Relaxed surfaces of GeTe2 (P-3m1)

Miller indices refer to the conventional cell with roughly a = 3.9 Å, c = 6.4 Å. A slab's termination, or an adsorbate's site, needn't be the most stable one. Unless it was free, the lattice is the bulk crystal's, which may come from another functional.

A (0001) slab (2 Ge and 4 Te atoms), relaxed in r2SCAN+D4:
6
Lattice="3.8488 0 0 -1.9244 3.3331 0 0 0 24.3756" pbc="T T F"
Te 1.924 1.111 7.058
Ge 0 0 8.758
Te 0 2.222 10.459
Te 1.924 1.111 13.917
Ge 0 0 15.617
Te 0 2.222 17.317

A (01-13) slab (36 Ge and 72 Te atoms), relaxed in r2SCAN+D4 with the first 44 atoms held:
108
Lattice="12.1772 0 0 2.4329 15.2017 0 0 0 30.1076" pbc="T T F"
Ge 3.041 1.462 11.871
Ge 3.649 5.263 11.871
Ge 4.258 9.063 11.871
Ge 4.866 12.863 11.871
Te 1.49 3.659 12.683
Te 2.099 7.46 12.683
Te 2.707 11.26 12.683
Te 3.315 15.061 12.683
Te 7.633 0.727 12.91
Te 8.241 4.528 12.91
Te 8.85 8.328 12.91
Te 9.458 12.129 12.91
Ge 6.082 2.924 13.722
Ge 6.691 6.725 13.722
Ge 7.299 10.525 13.722
Ge 7.907 14.326 13.722
Te 3.923 1.321 14.534
Te 4.531 5.121 14.534
Te 5.14 8.922 14.534
Te 5.748 12.722 14.534
Te 10.674 2.189 14.761
Te 11.283 5.99 14.761
Te 11.891 9.79 14.761
Te 12.499 13.591 14.761
Ge 8.515 0.586 15.573
Ge 9.123 4.387 15.573
Ge 9.732 8.187 15.573
Ge 10.34 11.987 15.573
Te 6.964 2.783 16.386
Te 7.573 6.584 16.386
Te 8.181 10.384 16.386
Te 8.789 14.184 16.386
Te 1.538 3.652 16.612
Te 2.146 7.452 16.612
Te 2.755 11.252 16.612
Te 3.363 15.053 16.612
Ge 11.556 2.048 17.424
Ge 12.165 5.849 17.424
Ge 12.773 9.649 17.424
Ge 13.381 13.45 17.424
Te 9.397 0.445 18.237
Te 10.006 4.245 18.237
Te 10.614 8.046 18.237
Te 11.222 11.846 18.237
Te 11.105 0.316 6.549
Te 11.541 7.82 6.469
Te 10.031 12.094 6.588
Te 13.717 11.408 6.783
Te 7.345 10.511 6.939
Te 6.133 6.499 7.038
Te 5.841 2.205 7.206
Te 11.851 4.048 7.165
Ge 12.239 13.494 7.498
Ge 11.605 10.102 7.616
Te 7.794 4.232 7.731
Ge 9.947 2.291 7.87
Ge 10.207 6.032 7.984
Te 8.308 13.234 8.513
Te 7.408 8.335 8.596
Te 7.341 0.506 8.792
Te 2.096 1.629 9.177
Te 2.645 5.475 9.176
Te 3.274 9.16 9.185
Te 3.984 13.006 9.184
Ge 12.776 3.829 10.031
Ge 1.951 11.382 10.088
Ge 2.539 15.193 10.124
Ge 1.214 7.595 10.155
Te 11.527 9.952 10.198
Te 12.294 13.617 10.155
Te 10.524 2.158 10.497
Te 11.051 6.107 10.541
Te 5.172 3.091 11.093
Te 5.788 6.81 11.126
Te 6.402 10.695 11.085
Te 6.965 14.489 11.105
Te 4.119 1.319 18.719
Te 4.795 5.049 18.766
Te 5.346 8.915 18.762
Te 6.011 12.64 18.795
Ge 2.335 3.523 19.158
Ge 2.961 7.311 19.173
Ge 3.551 11.121 19.164
Ge 4.177 14.899 19.174
Te 2.187 13.278 20.149
Te 0.407 1.876 20.171
Te 0.992 5.679 20.165
Te 1.612 9.477 20.169
Te 7.078 0.302 21.251
Ge 4.619 1.126 21.251
Ge 5.501 5.043 21.276
Te 8.328 8.103 21.35
Ge 5.824 8.758 21.307
Ge 6.672 12.626 21.325
Te 8.192 5.177 21.75
Te 9.372 12.648 21.861
Te 4.339 7.027 22.506
Te 5.525 14.663 22.492
Te 4.31 3.231 22.704
Te 5.335 10.871 22.696
Te 9.553 2.661 23.078
Te 10.872 10.244 23.36
Te 11.915 13.966 23.748
Te 10.715 6.375 23.795
Ge 7.727 0.825 23.891
Ge 8.98 8.431 24.039
Ge 8.611 4.839 24.437
Ge 9.846 12.455 24.562

A (01-12) slab (21 Ge and 42 Te atoms), relaxed in r2SCAN+D4 with the first 27 atoms held:
63
Lattice="10.1905 0 0 -4.3609 10.6912 0 0 0 30.3444" pbc="T T F"
Ge 4.361 1.779 11.848
Ge 2.907 5.342 11.848
Ge 1.454 8.906 11.848
Te 1.781 2.805 12.276
Te 0.327 6.368 12.276
Te -1.126 9.932 12.276
Te 8.395 3.424 13.779
Te 6.941 6.988 13.779
Te 5.487 10.552 13.779
Ge 7.268 0.886 14.207
Ge 5.814 4.45 14.207
Ge 4.361 8.014 14.207
Te 4.688 1.912 14.635
Te 3.234 5.476 14.635
Te 1.781 9.04 14.635
Te 1.111 2.532 16.138
Te -0.342 6.095 16.138
Te -1.796 9.659 16.138
Ge 8.722 3.558 16.566
Ge 7.268 7.121 16.566
Ge 5.814 10.685 16.566
Te 7.595 1.02 16.994
Te 6.142 4.583 16.994
Te 4.688 8.147 16.994
Te 4.019 1.639 18.497
Te 2.565 5.203 18.497
Te 1.111 8.767 18.497
Te 6.929 0.664 6.95
Te 5.44 4.33 6.957
Ge 6.507 6.738 7.291
Ge 5.022 10.363 7.283
Ge 7.732 3.132 7.358
Te 4.249 7.929 8.303
Te 1.454 4.741 8.361
Te 0.689 8.708 8.749
Te 3.751 1.421 8.836
Ge -1.708 9.715 9.58
Te 9.883 0.713 9.749
Ge 1.571 2.513 9.67
Ge -0.034 6.413 9.665
Te 7.556 6.361 9.766
Te 7.927 3.208 10.166
Te 5.373 4.28 11.195
Te 4.219 7.946 11.197
Te 6.859 0.705 11.296
Ge 1.418 2.649 18.825
Ge -1.319 9.805 18.754
Ge -0.046 6.282 18.879
Te -1.141 3.736 19.325
Te -2.615 7.378 19.383
Te -3.932 10.682 19.474
Te 8.3 1.028 20.857
Te 6.569 5.016 21.091
Ge 3.999 1.656 21.176
Ge 2.827 5.396 21.236
Ge 1.396 8.858 21.251
Te 0.404 6.423 21.768
Te 1.95 2.994 21.995
Te -0.862 9.992 22.086
Te 4.036 7.956 22.307
Te 6.056 2.519 22.504
Te 4.719 10.536 23.202
Te 6.364 6.642 23.263
